Relaxed structures from a DFT study of a Ga vacancy near the interface of Al2O3 on GaN(0001)

They can include metastable forms and reference structures, such as a clean host or a free molecule. Learned potentials proposed many of the starting structures, and made any amorphous part.

A periodic cell (Al52Ga74H4N75O79, charge +4, net moment 1 μB), relaxed in HSE06:
284
Lattice="11.4785 0 0 -0.4415 11.47 0 -0.3313 -0.3754 23.6772" pbc="T T T"
N 7.874 5.492 0.044
N 0.815 10.089 0.044
N 8.758 2.453 0.109
N 2.541 4.008 0.082
N 10.969 4.787 0.139
N 0.353 1.696 0.197
N 4.767 6.263 0.176
N 6.98 8.551 0.164
N 3.931 9.363 0.217
N 6.559 0.171 0.25
N 1.703 7.062 0.257
N 10.056 7.831 0.278
N 9.176 10.9 0.26
Ga 5.184 1.485 0.674
Ga 2.175 2.201 0.69
Ga 7.371 3.736 0.668
Ga 4.327 4.472 0.749
Ga 2.567 10.629 0.733
Ga 8.32 0.731 0.845
Ga 10.485 3.014 0.77
Ga 1.239 5.248 0.802
Ga 9.586 6.008 0.797
Ga 6.572 6.75 0.776
Ga 3.498 7.57 0.82
Ga 0.352 8.351 0.811
Ga 5.695 9.829 0.84
Ga 10.979 11.344 0.774
Ga 8.704 9.092 0.864
N 5.201 1.46 2.677
N 2.123 2.227 2.674
N 10.504 2.991 2.73
N 7.402 3.741 2.681
N 4.316 4.509 2.721
N 1.231 5.278 2.747
N 6.537 6.806 2.746
N 2.554 10.644 2.718
N 10.956 11.398 2.739
N 8.297 0.705 2.787
N 9.613 6.028 2.755
N 3.444 7.579 2.766
N 0.352 8.334 2.756
N 8.727 9.112 2.804
N 5.658 9.872 2.788
Ga 3.444 0.97 3.308
Ga 0.364 1.73 3.321
Ga 5.648 3.237 3.329
Ga 3.881 9.368 3.349
Ga 0.795 10.114 3.319
Ga 6.52 0.203 3.373
Ga 8.73 2.5 3.366
Ga 2.557 4.005 3.35
Ga 10.944 4.772 3.379
Ga 7.843 5.513 3.356
Ga 4.771 6.292 3.356
Ga 1.678 7.056 3.374
Ga 10.052 7.815 3.366
Ga 6.965 8.584 3.408
Ga 9.18 10.897 3.374
N 6.525 0.208 5.347
N 3.419 0.98 5.31
N 0.359 1.732 5.318
N 8.738 2.486 5.34
N 5.634 3.251 5.306
N 2.537 4.029 5.323
N 7.837 5.542 5.323
N 4.749 6.335 5.326
N 1.657 7.071 5.33
N 10.041 7.831 5.328
N 0.775 10.112 5.297
N 10.936 4.775 5.351
N 6.958 8.628 5.374
N 3.845 9.394 5.353
N 9.203 10.903 5.373
Ga -0.058 -0.054 5.81
Ga 2.512 10.675 5.787
Ga 5.191 1.478 5.94
Ga 7.4 3.762 5.942
Ga 4.314 4.541 5.915
Ga 6.523 6.826 5.948
Ga 3.409 7.592 5.948
Ga 0.323 8.331 5.931
Ga 8.3 0.704 5.971
Ga 2.109 2.264 5.955
Ga 10.499 2.994 5.961
Ga 1.214 5.301 5.979
Ga 9.597 6.05 5.957
Ga 8.742 9.108 5.975
Ga 5.618 9.902 5.968
N 8.355 0.652 7.949
N 5.137 1.455 7.909
N 2.103 2.31 7.935
N 10.522 2.945 7.942
N 7.398 3.75 7.903
N 4.308 4.571 7.87
N 9.582 6.048 7.924
N 6.521 6.865 7.908
N 3.373 7.633 7.92
N 0.27 8.226 7.866
N 8.75 9.129 7.949
N 5.516 9.927 7.937
N 1.19 5.325 7.97
N 2.107 10.722 7.996
N -0.152 11.279 8.008
N 0.85 10.463 8.278
Ga 8.726 2.474 8.536
Ga 5.611 3.277 8.494
Ga 2.567 4.093 8.54
Ga 7.816 5.554 8.545
Ga 4.747 6.358 8.485
Ga 6.933 8.667 8.518
Ga 6.507 0.224 8.558
Ga 3.381 1.078 8.614
Ga 0.408 1.789 8.647
Ga 10.885 4.785 8.567
Ga 1.637 7.122 8.605
Ga 10.026 7.814 8.615
Ga 3.75 9.383 8.587
Ga 9.249 10.847 8.636
N 5.581 3.296 10.421
N 4.736 6.389 10.414
N 6.459 0.288 10.503
N 8.704 2.499 10.47
N 2.565 4.068 10.501
N 10.842 4.799 10.543
N 7.781 5.574 10.512
N 6.972 8.74 10.456
N 3.754 9.462 10.526
N 3.329 0.966 10.56
N 0.324 1.706 10.62
N 1.638 7.144 10.603
N 10.054 7.81 10.581
N 9.262 10.934 10.585
Ga 7.345 3.763 11.04
Ga 1.179 5.297 11.01
Ga 6.483 6.917 11.031
Ga 8.245 0.73 11.15
Ga 10.422 3.006 11.132
Ga 4.349 4.616 11.072
Ga 3.449 7.635 11.123
Ga 8.761 9.152 11.144
Ga 5.602 9.971 11.072
Ga 5.127 1.567 11.163
Ga 2.093 2.325 11.208
Ga 9.493 6.047 11.279
O 0.705 10.124 11.329
Ga 2.525 10.704 11.335
Ga 0.267 8.245 11.403
Ga -0.17 0.032 11.502
H 8.326 0.623 12.685
O 1.007 5.119 12.829
O 6.562 7.414 12.789
O 4.787 1.895 12.941
O 7.246 3.382 12.852
O 4.693 4.763 12.928
O 3.869 7.552 12.91
O 5.361 10.019 12.903
O 1.768 2.571 13.017
O 9.132 8.961 12.982
O 10.32 3.012 13.059
O 9.003 6.151 13.152
O 0.196 7.892 13.312
O 2.59 10.932 13.254
O -0.052 0.094 13.529
Al 8.098 7.658 13.629
Al 5.542 3.293 13.748
Al 0.389 3.696 13.774
Al 5.315 8.357 13.837
Al 8.631 2.897 13.869
Al 4.008 6.089 13.915
Al 0.813 6.381 14.034
Al 4.247 10.858 13.998
Al 1.138 11.151 14.306
Al 10.471 8.952 14.352
Al 2.713 2.507 14.514
O 8.576 1.284 14.701
O -0.367 5.221 14.816
O 2.43 6.184 14.761
O 6.994 8.54 14.846
Al 10.139 0.421 14.912
O 4.084 3.533 15.026
Al 9.275 5.706 14.951
O 5.101 6.838 15.038
O 4.332 9.423 15.027
O 5.227 0.6 15.153
O 6.63 2.924 15.195
O 8.951 3.974 15.168
O 9.65 7.559 15.199
O 0.594 9.736 15.239
O 9.408 10.198 15.239
O 1.276 3.288 15.32
O 2.178 0.976 15.382
Al 6.94 1.138 15.564
O 7.518 5.87 15.695
Al 7.934 9.573 15.96
Al 6.503 7.257 16.149
O 10.807 1.345 16.279
Al 7.467 4.124 16.316
O 7.024 10.971 16.384
Al 2.424 6.483 16.517
Al 0.984 2.003 16.632
Al -0.168 5.002 16.618
Al 4.087 9.138 16.719
Al 4.673 0.875 16.831
Al 4.351 3.946 16.752
O 0.738 6.439 16.823
O 2.556 8.237 16.766
Al 0.972 9.135 16.916
O 9.713 5.746 17.031
O 7.954 8.227 17.106
Al 9.606 7.542 17.178
O 6.293 1.448 17.283
O 3.822 2.344 17.348
O 5.947 4.441 17.388
O 3.247 5.205 17.4
O 5.316 7.992 17.354
O 10.782 8.878 17.417
O -0.008 3.454 17.466
O 4.028 10.735 17.532
Al 9.876 2.301 17.684
O 8.613 3.581 17.688
Al 7.295 0.247 17.996
O 1.585 1.414 18.229
O 8.843 0.93 18.262
O 1.596 9.846 18.465
Al 9.085 5.052 18.673
O 9.776 7.306 19.035
Al 3.308 2.317 19.092
Al 5.095 7.647 19.086
Al 10.313 9.249 19.147
Al 5.903 4.604 19.228
O 6.01 10.794 19.241
Al 1.582 -0.057 19.254
O 2.133 3.696 19.345
O -0.573 10.972 19.305
O 10.6 2.129 19.363
Al 0.32 3.423 19.412
O 10.748 4.93 19.409
Al 2.94 5.321 19.391
O 4.667 5.981 19.414
O 1.697 6.647 19.419
O 3.783 8.805 19.414
O 8.723 10.081 19.37
Al 4.184 10.63 19.446
Al 9.919 0.459 19.606
O 3.477 0.569 19.628
O 4.816 3.254 19.695
O 7.584 5.096 19.662
Al 1.982 8.441 19.674
Al -0.175 6.652 19.815
O 6.52 8.066 19.945
Al 7.165 9.641 19.884
O 0.182 8.501 20.116
O 1.632 -0.305 21.144
O 9.302 0.627 21.321
O 6.759 2.1 21.327
O 0.532 3.582 21.313
O 3.057 5.13 21.307
O 4.042 10.6 21.358
O 3.391 2.276 21.516
O 5.832 4.774 21.51
O 10.798 6.29 21.544
O 2.092 8.637 21.491
Al 5.264 2.938 21.568
O 8.996 3.842 21.581
O 7.27 9.728 21.646
Al 3.204 0.438 21.69
Al 7.631 5.107 21.657
O 8.036 6.89 21.716
O 4.854 7.626 21.749
O 10.054 9.251 21.736
Al 0.51 9.568 21.766
Al 8.366 2.125 21.896
Al 2.238 3.641 21.873
Al 10.628 4.507 21.942
Al 6.654 8.045 21.903
Al 4.496 5.884 21.99
Al 3.704 8.986 22.045
Al 9.644 7.511 22.122
Al 8.791 10.479 22.107
H 6.26 -0.246 22.908
H 0.002 1.312 22.855
H 1.379 6.71 22.916
N 5.272 2.865 23.647
N 3.117 0.516 23.66

A periodic cell (Al52Ga74H4N75O79, charge +3), relaxed in HSE06:
284
Lattice="11.4785 0 0 -0.4415 11.47 0 -0.3313 -0.3754 23.6772" pbc="T T T"
N 7.875 5.492 0.044
N 0.815 10.087 0.033
N 8.759 2.451 0.109
N 2.541 4.008 0.082
N 10.97 4.787 0.14
N 0.354 1.696 0.191
N 4.767 6.264 0.179
N 6.98 8.552 0.164
N 3.932 9.361 0.214
N 6.56 0.17 0.251
N 1.705 7.06 0.252
N 10.055 7.831 0.272
N 9.176 10.898 0.256
Ga 5.184 1.483 0.68
Ga 2.175 2.199 0.696
Ga 7.372 3.736 0.674
Ga 2.565 10.628 0.736
Ga 10.488 3.012 0.775
Ga 4.326 4.472 0.756
Ga 1.24 5.249 0.809
Ga 9.587 6.01 0.804
Ga 6.572 6.751 0.783
Ga 3.496 7.572 0.831
Ga 0.352 8.348 0.81
Ga 5.692 9.828 0.849
Ga 10.981 11.343 0.775
Ga 8.322 0.727 0.853
Ga 8.706 9.092 0.872
N 5.201 1.46 2.675
N 2.125 2.227 2.669
N 10.506 2.991 2.729
N 7.402 3.742 2.681
N 4.316 4.511 2.723
N 1.232 5.279 2.749
N 6.537 6.808 2.748
N 0.351 8.328 2.742
N 2.551 10.644 2.705
N 10.96 11.396 2.726
N 8.301 0.703 2.789
N 9.613 6.029 2.756
N 3.442 7.583 2.77
N 8.73 9.114 2.806
N 5.655 9.872 2.791
Ga 3.441 0.963 3.318
Ga 0.365 1.722 3.33
Ga 5.646 3.236 3.334
Ga 0.794 10.106 3.331
Ga 6.522 0.203 3.377
Ga 8.732 2.499 3.369
Ga 2.555 4.003 3.357
Ga 10.945 4.771 3.386
Ga 7.844 5.516 3.363
Ga 4.768 6.298 3.364
Ga 1.672 7.062 3.39
Ga 10.059 7.818 3.382
Ga 6.968 8.589 3.416
Ga 3.871 9.377 3.37
Ga 9.194 10.899 3.392
N 6.529 0.21 5.348
N 3.418 0.979 5.298
N 0.362 1.73 5.307
N 8.739 2.489 5.34
N 5.634 3.252 5.308
N 2.537 4.027 5.327
N 7.835 5.543 5.325
N 4.748 6.339 5.33
N 1.654 7.072 5.336
N 10.042 7.831 5.332
N 0.769 10.09 5.264
N 10.936 4.775 5.352
N 6.959 8.633 5.377
N 3.834 9.409 5.356
N 9.22 10.911 5.376
Ga -0.019 -0.067 5.875
Ga 5.183 1.475 5.935
Ga 7.401 3.763 5.943
Ga 4.311 4.544 5.917
Ga 2.471 10.681 5.856
Ga 8.311 0.7 5.969
Ga 2.109 2.256 5.952
Ga 10.509 2.988 5.955
Ga 1.214 5.306 5.987
Ga 9.6 6.056 5.965
Ga 6.523 6.831 5.952
Ga 3.401 7.606 5.952
Ga 0.322 8.334 6.011
Ga 8.752 9.117 5.978
Ga 5.608 9.903 5.968
N 8.361 0.656 7.949
N 5.144 1.457 7.909
N 2.101 2.279 7.943
N 10.521 2.945 7.94
N 7.395 3.752 7.905
N 4.305 4.57 7.873
N 9.574 6.045 7.927
N 6.517 6.868 7.911
N 3.367 7.647 7.923
N 0.292 8.32 7.912
N 5.518 9.931 7.939
N 2.131 10.734 7.876
N -0.144 11.297 7.899
N 1.197 5.311 7.975
N 8.759 9.139 7.951
Ga 6.517 0.223 8.55
Ga 8.726 2.477 8.53
Ga 5.611 3.28 8.492
Ga 2.561 4.08 8.536
Ga 7.817 5.56 8.542
Ga 4.733 6.37 8.48
Ga 6.944 8.675 8.511
N 0.914 10.66 8.452
Ga 3.4 1.065 8.626
Ga 10.887 4.792 8.556
Ga 1.592 7.158 8.575
Ga 10.088 7.829 8.584
Ga 3.731 9.412 8.576
Ga 9.283 10.86 8.623
Ga 0.393 1.783 8.656
N 5.58 3.294 10.424
N 4.731 6.388 10.412
N 6.462 0.287 10.5
N 8.704 2.499 10.469
N 2.565 4.061 10.501
N 10.841 4.796 10.541
N 7.776 5.573 10.512
N 6.969 8.741 10.454
N 3.743 9.466 10.523
N 3.331 0.963 10.571
N 0.323 1.704 10.63
N 1.633 7.139 10.605
N 10.052 7.806 10.577
N 9.27 10.933 10.58
Ga 7.344 3.763 11.037
Ga 1.179 5.299 10.996
Ga 6.478 6.92 11.017
Ga 8.251 0.725 11.14
Ga 10.422 3.007 11.127
Ga 4.346 4.616 11.065
Ga 3.438 7.635 11.108
Ga 8.766 9.148 11.124
Ga 5.595 9.97 11.06
Ga 5.131 1.561 11.162
Ga 2.093 2.323 11.206
Ga 9.492 6.052 11.262
Ga 2.508 10.699 11.331
Ga 0.263 8.24 11.393
O 0.698 10.114 11.426
Ga -0.167 0.026 11.5
H 8.332 0.63 12.679
O 1.008 5.108 12.822
O 6.55 7.411 12.782
O 4.806 1.879 12.947
O 7.247 3.385 12.855
O 4.686 4.757 12.93
O 3.862 7.553 12.903
O 5.36 10.02 12.898
O 1.772 2.565 13.021
O 9.127 8.962 12.978
O 10.32 3.012 13.059
O 8.995 6.154 13.151
O 0.187 7.88 13.316
O 2.594 10.946 13.26
O -0.058 0.113 13.543
Al 8.087 7.661 13.607
Al 5.543 3.289 13.745
Al 0.392 3.69 13.767
Al 5.307 8.359 13.824
Al 8.635 2.897 13.863
Al 4.004 6.091 13.905
Al 0.81 6.373 14.02
Al 4.25 10.867 13.989
Al 10.468 8.943 14.343
Al 1.134 11.153 14.299
Al 2.707 2.502 14.52
O 8.575 1.287 14.706
O -0.369 5.221 14.814
O 2.425 6.18 14.757
O 6.993 8.537 14.839
Al 10.139 0.42 14.91
Al 9.271 5.71 14.942
O 4.082 3.521 15.029
O 5.094 6.839 15.033
O 4.331 9.427 15.021
O 5.229 0.597 15.159
O 6.624 2.924 15.2
O 8.947 3.976 15.165
O 9.654 7.556 15.207
O 0.594 9.736 15.235
O 9.408 10.194 15.236
O 1.269 3.286 15.322
O 2.171 0.974 15.39
Al 6.939 1.139 15.565
O 7.513 5.867 15.697
Al 7.935 9.568 15.952
Al 6.499 7.256 16.14
O 10.801 1.34 16.285
Al 7.467 4.124 16.314
O 7.026 10.968 16.382
Al 2.42 6.477 16.513
Al 0.98 1.997 16.632
Al -0.173 4.997 16.613
Al 4.084 9.135 16.71
Al 4.673 0.872 16.835
Al 4.352 3.941 16.752
O 0.74 6.425 16.839
O 2.553 8.233 16.761
Al 0.971 9.137 16.91
O 9.71 5.743 17.033
O 7.953 8.226 17.102
Al 9.606 7.54 17.172
O 6.295 1.443 17.287
O 5.314 7.99 17.348
O 3.824 2.341 17.356
O 5.948 4.436 17.39
O 3.25 5.203 17.396
O 10.783 8.876 17.417
O -0.013 3.45 17.466
O 4.028 10.729 17.529
Al 9.876 2.298 17.684
O 8.612 3.577 17.686
Al 7.298 0.239 17.994
O 1.579 1.412 18.231
O 8.841 0.929 18.264
O 1.596 9.845 18.461
Al 9.085 5.049 18.671
O 9.776 7.307 19.033
Al 3.313 2.317 19.103
Al 5.095 7.644 19.08
Al 10.311 9.244 19.148
Al 5.905 4.603 19.23
O 6.01 10.788 19.238
Al 1.581 -0.059 19.252
O 2.133 3.696 19.339
O -0.575 10.968 19.305
O 10.598 2.127 19.365
Al 0.32 3.421 19.41
O 10.747 4.928 19.405
Al 2.941 5.319 19.389
O 4.667 5.979 19.408
O 1.7 6.644 19.422
O 3.782 8.801 19.407
O 8.72 10.079 19.36
Al 4.183 10.625 19.443
Al 9.918 0.457 19.606
O 3.48 0.566 19.622
O 4.82 3.254 19.699
O 7.586 5.093 19.661
Al 1.982 8.439 19.671
Al -0.175 6.65 19.811
O 6.519 8.062 19.94
Al 7.165 9.635 19.881
O 0.185 8.498 20.112
O 1.634 -0.307 21.139
O 9.299 0.624 21.319
O 6.761 2.102 21.325
O 0.534 3.585 21.31
O 3.061 5.126 21.305
O 4.041 10.596 21.353
O 3.386 2.274 21.504
O 5.833 4.776 21.509
O 10.796 6.289 21.54
O 2.095 8.637 21.485
Al 5.267 2.94 21.575
O 8.997 3.841 21.581
O 7.27 9.725 21.641
Al 3.203 0.435 21.694
Al 7.632 5.106 21.666
O 8.034 6.889 21.711
O 4.854 7.624 21.745
O 10.05 9.25 21.723
Al 0.512 9.566 21.766
Al 8.367 2.124 21.901
Al 2.238 3.64 21.878
Al 10.629 4.507 21.947
Al 6.653 8.044 21.908
Al 4.496 5.883 21.997
Al 3.704 8.984 22.048
Al 9.642 7.51 22.121
Al 8.789 10.476 22.109
H 0.003 1.314 22.849
H 6.262 -0.248 22.91
H 1.386 6.705 22.912
N 5.271 2.865 23.643
N 3.118 0.516 23.654

A periodic cell (Al52Ga74H4N75O79, charge +2, net moment 1 μB), relaxed in HSE06:
284
Lattice="11.4785 0 0 -0.4415 11.47 0 -0.3313 -0.3754 23.6772" pbc="T T T"
N 7.876 5.489 0.04
N 0.815 10.085 0.031
N 8.76 2.449 0.109
N 2.542 4.004 0.082
N 10.972 4.784 0.137
N 0.355 1.693 0.192
N 4.767 6.262 0.177
N 6.98 8.55 0.161
N 3.932 9.361 0.213
N 6.56 0.168 0.251
N 1.705 7.059 0.251
N 10.056 7.829 0.271
N 9.177 10.896 0.254
Ga 5.183 1.48 0.687
Ga 2.174 2.195 0.707
Ga 7.373 3.733 0.679
Ga 2.564 10.626 0.744
Ga 10.49 3.009 0.782
Ga 4.326 4.47 0.76
Ga 1.241 5.247 0.812
Ga 9.589 6.007 0.806
Ga 6.573 6.75 0.786
Ga 3.496 7.571 0.834
Ga 0.353 8.349 0.818
Ga 10.983 11.34 0.784
Ga 8.323 0.725 0.858
Ga 8.706 9.091 0.875
Ga 5.692 9.827 0.853
N 5.198 1.457 2.675
N 2.124 2.221 2.673
N 10.508 2.986 2.731
N 7.401 3.739 2.679
N 4.316 4.508 2.72
N 1.232 5.275 2.747
N 6.537 6.806 2.745
N 0.352 8.33 2.744
N 2.549 10.641 2.704
N 10.961 11.392 2.727
N 8.302 0.701 2.789
N 9.613 6.026 2.752
N 3.443 7.582 2.767
N 8.728 9.113 2.802
N 5.654 9.871 2.789
Ga 3.438 0.955 3.338
Ga 5.645 3.233 3.34
Ga 6.522 0.201 3.384
Ga 0.365 1.714 3.35
Ga 8.733 2.497 3.376
Ga 2.554 3.998 3.365
Ga 10.946 4.769 3.392
Ga 7.844 5.514 3.367
Ga 4.766 6.296 3.369
Ga 1.673 7.059 3.393
Ga 10.058 7.817 3.385
Ga 6.967 8.589 3.421
Ga 3.868 9.377 3.381
Ga 0.795 10.107 3.358
Ga 9.198 10.897 3.405
N 6.529 0.21 5.347
N 3.418 0.969 5.305
N 0.36 1.719 5.317
N 8.739 2.489 5.34
N 5.633 3.251 5.305
N 2.538 4.023 5.325
N 7.832 5.54 5.323
N 4.748 6.337 5.329
N 1.658 7.066 5.328
N 10.033 7.827 5.323
N 0.769 10.088 5.283
N 10.936 4.775 5.351
N 6.956 8.632 5.375
N 3.834 9.406 5.352
N 9.218 10.908 5.373
Ga -0.021 -0.082 5.938
Ga 5.181 1.473 5.946
Ga 7.399 3.76 5.948
Ga 4.31 4.542 5.923
Ga 2.469 10.668 5.918
Ga 8.313 0.696 5.975
Ga 2.11 2.25 5.968
Ga 10.512 2.986 5.966
Ga 1.216 5.305 5.994
Ga 9.599 6.055 5.97
Ga 6.521 6.831 5.956
Ga 3.399 7.606 5.957
Ga 0.318 8.324 6.019
Ga 8.751 9.116 5.983
Ga 5.604 9.903 5.973
N 0.246 -0.094 7.929
N 8.372 0.656 7.949
N 5.161 1.472 7.911
N 2.112 2.295 7.945
N 10.518 2.965 7.942
N 7.391 3.753 7.906
N 4.309 4.577 7.875
N 9.555 6.034 7.926
N 6.513 6.872 7.913
N 3.366 7.649 7.923
N 0.265 8.241 7.888
N 5.514 9.934 7.939
N 2.222 10.787 7.902
N 1.203 5.298 7.976
N 8.753 9.14 7.951
Ga 6.524 0.229 8.541
Ga 8.731 2.479 8.524
Ga 5.609 3.279 8.493
Ga 2.565 4.07 8.533
Ga 10.887 4.795 8.548
Ga 7.808 5.556 8.539
Ga 4.726 6.379 8.477
Ga 6.94 8.686 8.506
Ga 3.395 1.029 8.598
Ga 0.39 1.756 8.626
Ga 1.586 7.151 8.563
Ga 10.078 7.818 8.572
Ga 3.688 9.445 8.553
N 0.938 10.736 8.566
Ga 9.342 10.866 8.595
N 5.581 3.299 10.43
N 4.727 6.393 10.413
N 6.467 0.29 10.496
N 8.704 2.505 10.467
N 2.567 4.069 10.504
N 10.839 4.804 10.54
N 7.771 5.576 10.514
N 6.965 8.745 10.453
N 3.736 9.472 10.517
N 3.338 0.977 10.571
N 0.325 1.717 10.629
N 1.631 7.142 10.604
N 10.045 7.808 10.575
N 9.273 10.935 10.57
Ga 7.344 3.764 11.036
Ga 1.179 5.303 10.986
Ga 6.473 6.926 11.006
Ga 5.584 9.976 11.044
Ga 8.258 0.724 11.126
Ga 10.427 3.009 11.112
Ga 4.344 4.621 11.061
Ga 3.432 7.646 11.097
Ga 8.766 9.157 11.108
Ga 5.128 1.561 11.152
Ga 2.093 2.324 11.191
Ga 9.49 6.056 11.251
Ga 2.495 10.713 11.305
Ga 0.26 8.245 11.378
Ga -0.16 0.033 11.47
O 0.692 10.113 11.469
H 8.344 0.647 12.669
O 1.01 5.108 12.817
O 6.533 7.411 12.778
O 7.251 3.394 12.86
O 4.682 4.754 12.935
O 3.852 7.556 12.9
O 5.36 10.024 12.891
O 4.832 1.861 12.952
O 1.779 2.57 13.02
O 9.12 8.965 12.976
O 10.323 3.018 13.057
O 8.986 6.162 13.152
O 0.18 7.878 13.313
O 2.594 10.96 13.256
O -0.06 0.126 13.552
Al 8.073 7.667 13.585
Al 5.547 3.286 13.739
Al 0.398 3.686 13.753
Al 5.295 8.367 13.812
Al 8.646 2.899 13.854
Al 3.999 6.095 13.898
Al 0.808 6.374 14.006
Al 4.249 10.884 13.972
Al 10.465 8.941 14.332
Al 1.132 11.156 14.286
Al 2.702 2.502 14.52
O 8.577 1.294 14.712
O -0.37 5.229 14.811
O 2.419 6.181 14.757
O 6.992 8.536 14.834
Al 10.142 0.421 14.902
Al 9.268 5.717 14.932
O 4.078 3.514 15.032
O 5.086 6.844 15.032
O 4.326 9.437 15.011
O 5.231 0.594 15.164
O 6.616 2.926 15.207
O 8.945 3.981 15.16
O 9.665 7.557 15.218
O 0.597 9.739 15.233
O 9.41 10.195 15.234
O 1.262 3.288 15.322
O 2.165 0.976 15.393
Al 6.939 1.143 15.563
O 7.511 5.869 15.702
Al 7.938 9.567 15.945
Al 6.496 7.259 16.131
O 10.798 1.335 16.289
Al 7.468 4.125 16.309
O 7.029 10.965 16.379
Al 2.417 6.472 16.511
Al 0.978 1.992 16.628
Al -0.175 4.99 16.605
Al 4.082 9.135 16.697
Al 4.674 0.87 16.835
Al 4.356 3.936 16.75
O 2.55 8.231 16.759
O 0.744 6.406 16.863
Al 0.972 9.145 16.904
O 9.709 5.741 17.039
O 7.954 8.229 17.1
Al 9.609 7.54 17.168
O 6.296 1.438 17.291
O 5.314 7.994 17.343
O 3.828 2.338 17.362
O 5.949 4.433 17.393
O 3.256 5.202 17.394
O 10.789 8.876 17.419
O -0.017 3.446 17.466
O 4.028 10.725 17.528
Al 9.876 2.292 17.682
O 8.612 3.57 17.682
Al 7.299 0.232 17.99
O 1.576 1.411 18.231
O 8.84 0.925 18.267
O 1.598 9.846 18.46
Al 9.085 5.039 18.667
O 9.78 7.313 19.033
Al 3.317 2.316 19.107
Al 5.095 7.644 19.075
Al 10.312 9.24 19.148
Al 5.907 4.602 19.231
O 6.011 10.783 19.236
Al 1.583 -0.059 19.252
O 2.134 3.695 19.334
O -0.574 10.966 19.307
O 10.598 2.124 19.366
Al 0.32 3.419 19.406
O 10.745 4.925 19.409
Al 2.943 5.317 19.387
O 4.669 5.979 19.405
O 1.703 6.642 19.428
O 3.783 8.798 19.406
O 8.721 10.077 19.358
Al 4.183 10.622 19.44
Al 9.918 0.453 19.607
O 3.481 0.563 19.618
O 4.822 3.254 19.703
O 7.589 5.09 19.659
Al 1.983 8.438 19.671
Al -0.174 6.648 19.808
O 6.519 8.058 19.936
Al 7.167 9.63 19.878
O 0.188 8.497 20.112
O 1.635 -0.308 21.138
O 9.299 0.621 21.318
O 6.764 2.103 21.323
O 0.536 3.583 21.306
O 3.065 5.12 21.303
O 4.042 10.595 21.351
O 3.383 2.271 21.498
O 5.835 4.777 21.506
O 10.797 6.287 21.538
O 2.097 8.637 21.484
Al 5.27 2.939 21.58
O 8.999 3.839 21.579
O 7.271 9.722 21.637
Al 3.203 0.433 21.699
Al 7.634 5.104 21.671
O 8.036 6.888 21.708
O 4.854 7.623 21.742
O 10.05 9.248 21.719
Al 0.514 9.565 21.769
Al 8.368 2.122 21.904
Al 2.239 3.637 21.881
Al 10.631 4.505 21.947
Al 6.654 8.042 21.91
Al 4.497 5.882 21.998
Al 9.644 7.509 22.122
Al 3.706 8.983 22.05
Al 8.79 10.473 22.11
H 6.262 -0.248 22.909
H 0.005 1.311 22.85
H 1.384 6.705 22.911
N 5.271 2.862 23.64
N 3.118 0.513 23.654
